Relaxed structures: Na2HgSe2

In Na2HgSe2, one Na atom in 10 was replaced by Ca, Cd or Pb. All runs used one cell of 25 atoms, in which the atoms and the lattice relaxed.

Ca substituting for Na in Na2HgSe2 (I4/mmm), 1 in 10, relaxed in r2SCAN (VASP):
{"group": "I4", "cell": {"a": 9.409, "c": 16.384}, "sites": [["Ca", "2a", 0, 0, 0.0673], ["Hg", "2a", 0, 0, 0.3942], ["Hg", "8c", 0.0846, 0.2561, 0.8995], ["Na", "2a", 0, 0, 0.7338], ["Na", "8c", 0.0993, 0.2975, 0.5671], ["Na", "8c", 0.1009, 0.3041, 0.2364], ["Se", "2a", 0, 0, 0.2451], ["Se", "2a", 0, 0, 0.5424], ["Se", "8c", 0.0949, 0.2964, 0.0504], ["Se", "8c", 0.1023, 0.2998, 0.7509]]}

Ca substituting for Na in Na2HgSe2 (I4/mmm), 1 in 10, relaxed in PBEsol (GPAW):
{"group": "I4", "cell": {"a": 9.378, "c": 16.305}, "sites": [["Ca", "2a", 0, 0, 0.0667], ["Hg", "2a", 0, 0, 0.3932], ["Hg", "8c", 0.0839, 0.2535, 0.8997], ["Na", "2a", 0, 0, 0.7345], ["Na", "8c", 0.098, 0.2979, 0.5651], ["Na", "8c", 0.1003, 0.3051, 0.2386], ["Se", "2a", 0, 0, 0.2438], ["Se", "2a", 0, 0, 0.5416], ["Se", "8c", 0.0947, 0.2951, 0.0505], ["Se", "8c", 0.1029, 0.2992, 0.7511]]}

Cd substituting for Na in Na2HgSe2 (I4/mmm), 1 in 10, relaxed in r2SCAN (VASP):
{"group": "I4", "cell": {"a": 9.362, "c": 16.579}, "sites": [["Cd", "2a", 0, 0, 0.2745], ["Hg", "2a", 0, 0, 0.5977], ["Hg", "8c", 0.1006, 0.305, 0.0988], ["Na", "2a", 0, 0, 0.9341], ["Na", "8c", 0.0969, 0.2966, 0.7683], ["Na", "8c", 0.0998, 0.2988, 0.4346], ["Se", "2a", 0, 0, 0.4419], ["Se", "2a", 0, 0, 0.7517], ["Se", "8c", 0.0916, 0.2866, 0.2471], ["Se", "8c", 0.1003, 0.3005, 0.9513]]}

Cd substituting for Na in Na2HgSe2 (I4/mmm), 1 in 10, relaxed in PBEsol (GPAW):
{"group": "I4", "cell": {"a": 9.342, "c": 16.491}, "sites": [["Cd", "2a", 0, 0, 0.2737], ["Hg", "2a", 0, 0, 0.5965], ["Hg", "8c", 0.0992, 0.3046, 0.099], ["Na", "2a", 0, 0, 0.9353], ["Na", "8c", 0.0967, 0.297, 0.7664], ["Na", "8c", 0.1, 0.2995, 0.4366], ["Se", "2a", 0, 0, 0.4424], ["Se", "2a", 0, 0, 0.7492], ["Se", "8c", 0.0905, 0.2836, 0.2476], ["Se", "8c", 0.1006, 0.3005, 0.9511]]}

Pb substituting for Na in Na2HgSe2 (I4/mmm), 1 in 10, spin-polarized, relaxed in r2SCAN (VASP) (doubtful: two programs disagree under PBEsol):
{"group": "I4", "cell": {"a": 9.514, "c": 16.325}, "sites": [["Hg", "2a", 0, 0, 0.3953], ["Hg", "8c", 0.0991, 0.3016, 0.901], ["Na", "2a", 0, 0, 0.7383], ["Na", "8c", 0.0986, 0.2982, 0.2358], ["Na", "8c", 0.1046, 0.2919, 0.5677], ["Pb", "2a", 0, 0, 0.0479], ["Se", "2a", 0, 0, 0.2412], ["Se", "2a", 0, 0, 0.5484], ["Se", "8c", 0.0981, 0.3105, 0.0509], ["Se", "8c", 0.0996, 0.3001, 0.7519]]}

Pb substituting for Na in Na2HgSe2 (I4/mmm), 1 in 10, spin-polarized, relaxed in PBEsol (GPAW) (doubtful: two programs disagree under PBEsol):
{"group": "I4", "cell": {"a": 9.468, "c": 16.245}, "sites": [["Hg", "2a", 0, 0, 0.392], ["Hg", "8c", 0.0979, 0.2997, 0.9015], ["Na", "2a", 0, 0, 0.74], ["Na", "8c", 0.0992, 0.2989, 0.2384], ["Na", "8c", 0.1044, 0.2918, 0.5654], ["Pb", "2a", 0, 0, 0.0492], ["Se", "2a", 0, 0, 0.237], ["Se", "2a", 0, 0, 0.5455], ["Se", "8c", 0.0966, 0.3091, 0.0518], ["Se", "8c", 0.0999, 0.3, 0.752]]}
